Relaxed structures from a DFT study of Mo(C6H6)2 adsorbed on amorphous HfO2 with 6.7 OH per nm²

They can include metastable forms and reference structures, such as a clean host or a free molecule. Learned potentials proposed many of the starting structures, and made any amorphous part.

A slab (C12H26Hf28MoO63), relaxed in r2SCAN+rVV10 with the first 49 atoms held:
130
Lattice="11.0452 0 0 -0.3012 10.8186 0 0 0 34" pbc="T T F"
H 3.936 6.808 5
O 4.146 7.473 5.655
H 0.503 1.544 6.021
H 2.618 3.776 6.006
O 1.034 0.885 6.479
O 1.971 3.436 6.627
H 6.892 8.544 6.691
O 1.544 9.102 6.869
O 9.528 8.735 7.066
Hf 3.057 7.979 7.209
H 4.377 10.627 7.22
O 2.018 6.307 7.3
O 4.565 9.685 7.311
O 6.901 8.257 7.61
Hf -0.088 9.996 7.559
O 10.165 4.413 7.75
Hf 2.333 1.742 7.914
O 4.261 1.958 7.916
Hf 1.026 4.792 7.981
H 6.879 6.044 7.958
O 9.872 0.572 8.287
O 6.962 5.309 8.578
O 7.571 2.533 8.751
Hf 8.725 8.243 8.782
O 1.72 0.124 8.932
Hf 5.617 9.168 9.042
O 1.548 3.061 9.13
Hf 8.717 4.309 9.109
O 3.958 7.954 9.117
Hf 5.618 2.347 9.356
O 9.403 6.454 9.389
O 10.53 9.066 9.431
O 5.564 0.263 9.567
Hf 8.797 1.012 9.78
O 7.66 9.826 9.836
O 0.983 5.385 9.872
O 5.046 4.194 9.951
O 6.887 7.56 9.973
O 9.74 2.813 10.215
Hf 6.206 5.764 10.69
O 1.466 8.172 10.661
Hf 0.733 10.249 10.7
Hf -0.152 6.857 10.828
Hf 0.517 3.438 10.92
O 7.726 4.499 10.956
O 4.279 2.079 11.061
O 6.846 1.814 11.203
Hf 3.387 7.977 11.179
O 5.192 9.052 11.168
O 9.956 0.165 11.265
O 0.98 1.478 11.341
O 4.173 6.112 11.329
O 2.796 10.179 11.549
Hf 5.152 0.299 11.636
O 10.304 5.039 11.602
Hf 7.386 8.697 11.742
Hf 4.025 4.002 11.772
O 9.41 8.091 11.793
O 2.087 3.872 12.164
O 6.733 6.89 12.465
O 6.693 10.458 12.485
Hf 7.489 3.131 12.593
O 5.777 4.241 12.605
O 0.453 9.906 12.73
O 0.397 6.871 12.923
Hf 10.791 1.065 12.994
O -0.07 3.155 13.234
O 3.021 8.111 13.241
O 8.861 1.727 13.267
O 4.439 0.144 13.532
Hf 10.234 5.152 13.592
O 8.279 4.721 13.762
Hf 10.167 8.594 13.755
O 7.946 8.765 13.835
Hf 2.253 10.085 13.762
H 5.803 4.877 13.904
O 3.214 5.201 14.016
Hf 7.913 0.125 14.138
O 1.567 1.223 14.081
O 6.566 1.864 14.082
Hf 1.863 3.33 14.168
O 3.896 2.851 14.274
Hf 7.433 6.7 14.373
Hf 1.941 6.798 14.38
O 9.632 10.52 14.402
O 9.471 6.841 14.624
O 0.765 5.048 14.826
O 5.89 5.319 14.826
O 1.002 8.623 14.863
Hf 4.93 1.342 15.082
H 8.003 2.896 15.629
O 3.121 10.696 15.715
O 6.249 10.702 15.709
Hf 4.213 4.678 15.803
O 6.667 7.634 15.974
H 6.151 9.773 15.993
O 2.993 6.47 16.166
H 10.023 1.554 16.332
O 2.403 3.562 16.251
C 8.656 3.252 16.415
H 2.514 10.755 16.458
O 5.172 2.848 16.564
H 6.083 7.131 16.562
H 1.715 4.082 16.686
H 7.488 5.051 16.748
C 9.793 2.503 16.806
C 8.365 4.488 17.047
H 3.187 6.93 16.985
H 5.967 2.925 17.118
O 4.951 5.532 17.489
C 10.63 2.992 17.842
H 5.607 5.085 18.031
C 9.205 4.98 18.074
H 0.445 2.413 18.158
H 6.182 0.883 18.254
C 10.338 4.23 18.47
H 8.98 5.926 18.55
Mo 8.522 2.872 18.667
H 8.052 10.641 18.841
C 6.825 1.354 18.989
C 8.056 0.743 19.328
H -0.071 4.592 19.27
H 5.482 3.019 19.363
C 6.438 2.567 19.61
C 8.895 1.342 20.299
H 9.843 0.882 20.553
C 7.285 3.176 20.567
C 8.513 2.56 20.915
H 6.996 4.109 21.034
H 9.165 3.026 21.643

A slab (C12H26Hf28MoO63), relaxed in r2SCAN+rVV10 with the first 49 atoms held:
130
Lattice="11.0452 0 0 -0.3012 10.8186 0 0 0 34" pbc="T T F"
H 3.936 6.808 5
O 4.146 7.473 5.655
H 0.503 1.544 6.021
H 2.618 3.776 6.006
O 1.034 0.885 6.479
O 1.971 3.436 6.627
H 6.892 8.544 6.691
O 1.544 9.102 6.869
O 9.528 8.735 7.066
Hf 3.057 7.979 7.209
H 4.377 10.627 7.22
O 2.018 6.307 7.3
O 4.565 9.685 7.311
O 6.901 8.257 7.61
Hf -0.088 9.996 7.559
O 10.165 4.413 7.75
Hf 2.333 1.742 7.914
O 4.261 1.958 7.916
Hf 1.026 4.792 7.981
H 6.879 6.044 7.958
O 9.872 0.572 8.287
O 6.962 5.309 8.578
O 7.571 2.533 8.751
Hf 8.725 8.243 8.782
O 1.72 0.124 8.932
Hf 5.617 9.168 9.042
O 1.548 3.061 9.13
Hf 8.717 4.309 9.109
O 3.958 7.954 9.117
Hf 5.618 2.347 9.356
O 9.403 6.454 9.389
O 10.53 9.066 9.431
O 5.564 0.263 9.567
Hf 8.797 1.012 9.78
O 7.66 9.826 9.836
O 0.983 5.385 9.872
O 5.046 4.194 9.951
O 6.887 7.56 9.973
O 9.74 2.813 10.215
Hf 6.206 5.764 10.69
O 1.466 8.172 10.661
Hf 0.733 10.249 10.7
Hf -0.152 6.857 10.828
Hf 0.517 3.438 10.92
O 7.726 4.499 10.956
O 4.279 2.079 11.061
O 6.846 1.814 11.203
Hf 3.387 7.977 11.179
O 5.192 9.052 11.168
O 9.956 0.165 11.265
O 0.98 1.478 11.341
O 4.173 6.112 11.329
O 2.796 10.179 11.549
Hf 5.152 0.299 11.635
O 10.304 5.039 11.602
Hf 7.386 8.696 11.743
Hf 4.025 4.003 11.772
O 9.41 8.091 11.793
O 2.087 3.871 12.164
O 6.733 6.889 12.466
O 6.693 10.458 12.484
Hf 7.488 3.131 12.593
O 5.777 4.24 12.607
O 0.453 9.906 12.73
O 0.396 6.87 12.923
Hf 10.791 1.065 12.993
O -0.07 3.154 13.233
O 3.02 8.111 13.241
O 8.861 1.728 13.267
O 4.437 0.145 13.531
Hf 10.233 5.152 13.591
O 8.278 4.72 13.764
Hf 10.166 8.594 13.755
O 7.946 8.764 13.835
Hf 2.252 10.085 13.762
H 5.803 4.876 13.909
O 3.213 5.199 14.016
Hf 7.914 0.124 14.138
O 1.567 1.222 14.08
O 6.567 1.863 14.084
Hf 1.862 3.329 14.167
O 3.896 2.85 14.276
Hf 7.433 6.699 14.374
Hf 1.941 6.798 14.379
O 9.632 10.52 14.402
O 9.471 6.84 14.624
O 0.765 5.048 14.825
O 5.889 5.319 14.83
O 1.002 8.623 14.863
Hf 4.93 1.341 15.081
H 8.041 2.9 15.607
O 3.121 10.695 15.715
O 6.245 10.691 15.702
Hf 4.21 4.675 15.803
O 6.669 7.634 15.976
H 6.146 9.76 15.98
O 2.993 6.47 16.163
H 10.085 1.589 16.297
O 2.4 3.559 16.251
C 8.671 3.245 16.415
H 2.513 10.754 16.457
O 5.168 2.845 16.565
H 6.089 7.131 16.568
H 1.712 4.078 16.687
C 9.822 2.515 16.8
H 7.447 5 16.785
H 3.183 6.923 16.988
H 5.961 2.918 17.123
C 8.332 4.448 17.086
O 4.937 5.521 17.497
C 10.627 2.99 17.867
H 6.16 0.819 18.142
C 9.138 4.925 18.146
H 5.568 5.066 18.061
H 0.453 2.424 18.177
C 10.287 4.194 18.536
Mo 8.51 2.776 18.649
H 8.032 10.539 18.632
H 8.877 5.846 18.654
C 6.812 1.243 18.895
C 8.045 0.609 19.18
H 5.48 2.887 19.385
H 10.899 4.543 19.359
C 6.436 2.417 19.594
C 8.897 1.145 20.177
H 9.847 0.669 20.389
C 7.295 2.962 20.579
C 8.525 2.322 20.873
H 7.014 3.865 21.107
H 9.188 2.738 21.621

A slab (C12H26Hf28MoO63), relaxed in r2SCAN+rVV10 with the first 49 atoms held:
130
Lattice="11.0452 0 0 -0.3012 10.8186 0 0 0 34" pbc="T T F"
H 3.936 6.808 5
O 4.146 7.473 5.655
H 0.503 1.544 6.021
H 2.618 3.776 6.006
O 1.034 0.885 6.479
O 1.971 3.436 6.627
H 6.892 8.544 6.691
O 1.544 9.102 6.869
O 9.528 8.735 7.066
Hf 3.057 7.979 7.209
H 4.377 10.627 7.22
O 2.018 6.307 7.3
O 4.565 9.685 7.311
O 6.901 8.257 7.61
Hf -0.088 9.996 7.559
O 10.165 4.413 7.75
Hf 2.333 1.742 7.914
O 4.261 1.958 7.916
Hf 1.026 4.792 7.981
H 6.879 6.044 7.958
O 9.872 0.572 8.287
O 6.962 5.309 8.578
O 7.571 2.533 8.751
Hf 8.725 8.243 8.782
O 1.72 0.124 8.932
Hf 5.617 9.168 9.042
O 1.548 3.061 9.13
Hf 8.717 4.309 9.109
O 3.958 7.954 9.117
Hf 5.618 2.347 9.356
O 9.403 6.454 9.389
O 10.53 9.066 9.431
O 5.564 0.263 9.567
Hf 8.797 1.012 9.78
O 7.66 9.826 9.836
O 0.983 5.385 9.872
O 5.046 4.194 9.951
O 6.887 7.56 9.973
O 9.74 2.813 10.215
Hf 6.206 5.764 10.69
O 1.466 8.172 10.661
Hf 0.733 10.249 10.7
Hf -0.152 6.857 10.828
Hf 0.517 3.438 10.92
O 7.726 4.499 10.956
O 4.279 2.079 11.061
O 6.846 1.814 11.203
Hf 3.387 7.977 11.179
O 5.192 9.052 11.168
O 9.958 0.165 11.264
O 0.981 1.478 11.341
O 4.173 6.112 11.329
O 2.797 10.179 11.549
Hf 5.152 0.299 11.635
O 10.304 5.039 11.603
Hf 7.386 8.696 11.742
Hf 4.024 4.002 11.771
O 9.41 8.092 11.793
O 2.086 3.873 12.164
O 6.734 6.89 12.465
O 6.692 10.458 12.485
Hf 7.488 3.131 12.594
O 5.777 4.242 12.603
O 0.454 9.907 12.73
O 0.397 6.871 12.923
Hf 10.792 1.065 12.993
O -0.07 3.154 13.235
O 3.02 8.112 13.241
O 8.861 1.727 13.262
O 4.438 0.147 13.532
Hf 10.233 5.152 13.592
O 8.278 4.719 13.767
Hf 10.167 8.595 13.755
O 7.946 8.765 13.835
Hf 2.254 10.087 13.762
H 5.797 4.885 13.897
O 3.21 5.202 14.015
Hf 7.914 0.125 14.138
O 1.568 1.224 14.081
O 6.57 1.865 14.085
Hf 1.862 3.33 14.167
O 3.897 2.853 14.271
Hf 7.434 6.702 14.374
Hf 1.939 6.799 14.38
O 9.632 10.522 14.402
O 9.472 6.842 14.623
O 0.764 5.049 14.826
O 5.881 5.329 14.818
O 1.002 8.625 14.863
Hf 4.931 1.345 15.08
H 8.156 2.804 15.616
O 3.122 10.699 15.715
O 6.247 10.7 15.707
Hf 4.211 4.68 15.8
O 6.674 7.63 15.98
H 6.148 9.771 15.989
O 2.99 6.47 16.166
O 2.402 3.561 16.25
C 8.737 3.223 16.427
H 10.213 1.621 16.474
H 2.514 10.76 16.457
O 5.173 2.853 16.559
H 7.428 4.938 16.635
H 6.09 7.126 16.567
H 1.714 4.082 16.684
C 9.896 2.566 16.907
C 8.324 4.451 17.004
H 3.187 6.931 16.985
H 5.968 2.934 17.114
O 4.955 5.533 17.484
C 10.636 3.144 17.971
H 5.611 5.087 18.027
C 9.064 5.031 18.06
H 6.205 0.865 18.206
H 0.467 2.635 18.356
C 10.222 4.375 18.544
H 8.747 5.973 18.489
Mo 8.496 2.896 18.68
H 8.084 10.66 18.825
C 6.824 1.342 18.957
C 8.061 0.752 19.314
H 5.441 2.976 19.323
H 10.785 4.804 19.364
C 6.401 2.541 19.583
C 8.87 1.359 20.306
H 9.822 0.916 20.573
C 7.219 3.158 20.56
C 8.452 2.563 20.924
H 6.902 4.082 21.029
H 9.082 3.036 21.668

A slab (C12H26Hf28MoO63), relaxed in r2SCAN+rVV10 with the first 49 atoms held:
130
Lattice="11.0452 0 0 -0.3012 10.8186 0 0 0 34" pbc="T T F"
H 3.936 6.808 5
O 4.146 7.473 5.655
H 0.503 1.544 6.021
H 2.618 3.776 6.006
O 1.034 0.885 6.479
O 1.971 3.436 6.627
H 6.892 8.544 6.691
O 1.544 9.102 6.869
O 9.528 8.735 7.066
Hf 3.057 7.979 7.209
H 4.377 10.627 7.22
O 2.018 6.307 7.3
O 4.565 9.685 7.311
O 6.901 8.257 7.61
Hf -0.088 9.996 7.559
O 10.165 4.413 7.75
Hf 2.333 1.742 7.914
O 4.261 1.958 7.916
Hf 1.026 4.792 7.981
H 6.879 6.044 7.958
O 9.872 0.572 8.287
O 6.962 5.309 8.578
O 7.571 2.533 8.751
Hf 8.725 8.243 8.782
O 1.72 0.124 8.932
Hf 5.617 9.168 9.042
O 1.548 3.061 9.13
Hf 8.717 4.309 9.109
O 3.958 7.954 9.117
Hf 5.618 2.347 9.356
O 9.403 6.454 9.389
O 10.53 9.066 9.431
O 5.564 0.263 9.567
Hf 8.797 1.012 9.78
O 7.66 9.826 9.836
O 0.983 5.385 9.872
O 5.046 4.194 9.951
O 6.887 7.56 9.973
O 9.74 2.813 10.215
Hf 6.206 5.764 10.69
O 1.466 8.172 10.661
Hf 0.733 10.249 10.7
Hf -0.152 6.857 10.828
Hf 0.517 3.438 10.92
O 7.726 4.499 10.956
O 4.279 2.079 11.061
O 6.846 1.814 11.203
Hf 3.387 7.977 11.179
O 5.192 9.052 11.168
O 9.962 0.164 11.258
O 0.984 1.479 11.341
O 4.173 6.113 11.33
O 2.794 10.177 11.546
Hf 5.156 0.3 11.634
O 10.297 5.039 11.596
Hf 4.029 4.001 11.773
O 9.402 8.092 11.793
Hf 7.38 8.696 11.752
O 2.088 3.887 12.158
O 6.731 6.883 12.472
O 6.69 10.459 12.501
Hf 7.482 3.126 12.604
O 5.778 4.246 12.608
O 0.448 9.902 12.728
O 0.39 6.877 12.914
Hf 10.785 1.06 12.987
O -0.075 3.151 13.223
O 3.024 8.114 13.24
O 8.857 1.721 13.254
O 4.425 0.15 13.525
Hf 10.23 5.157 13.58
O 8.283 4.696 13.803
Hf 10.155 8.595 13.752
O 7.938 8.757 13.846
Hf 2.245 10.083 13.759
H 5.797 4.846 13.938
O 3.223 5.208 14.02
O 1.563 1.222 14.076
O 6.564 1.873 14.099
Hf 7.913 0.134 14.156
Hf 1.862 3.321 14.152
O 3.896 2.857 14.267
Hf 7.423 6.676 14.38
Hf 1.94 6.799 14.362
O 9.628 10.518 14.391
O 9.464 6.836 14.622
O 0.769 5.052 14.787
O 5.886 5.279 14.86
O 0.994 8.613 14.86
Hf 4.921 1.328 15.076
H 9.675 3.049 15.445
O 3.114 10.671 15.703
O 6.228 10.709 15.71
Hf 4.171 4.672 15.813
O 6.671 7.6 15.988
H 6.128 9.79 16.02
O 2.342 3.559 16.232
O 2.944 6.454 16.178
H 7.451 3.766 16.27
C 9.417 2.883 16.485
H 2.522 10.712 16.458
O 4.992 2.791 16.607
H 6.071 7.091 16.557
H 1.622 4.028 16.677
H 0.02 6.474 16.721
H 0.274 1.959 16.987
C 8.139 3.278 16.951
H 3.149 6.946 16.977
C 10.342 2.256 17.355
H 5.576 2.783 17.369
H 8.713 7 17.352
O 4.939 5.539 17.48
C 10.702 6.197 17.701
H 5.716 5.21 17.938
C 9.364 6.489 18.052
C 7.784 3.016 18.302
Mo 9.677 4.227 18.339
H 1.545 5.34 18.361
C 0.509 5.538 18.618
C 9.982 1.998 18.7
H 6.829 3.345 18.708
C 8.701 2.373 19.174
C 8.877 6.117 19.328
H 10.688 1.522 19.37
H 7.85 6.337 19.599
C 0.019 5.158 19.891
H 8.426 2.185 20.205
C 9.724 5.45 20.247
H 0.666 4.643 20.592
H 9.345 5.152 21.218
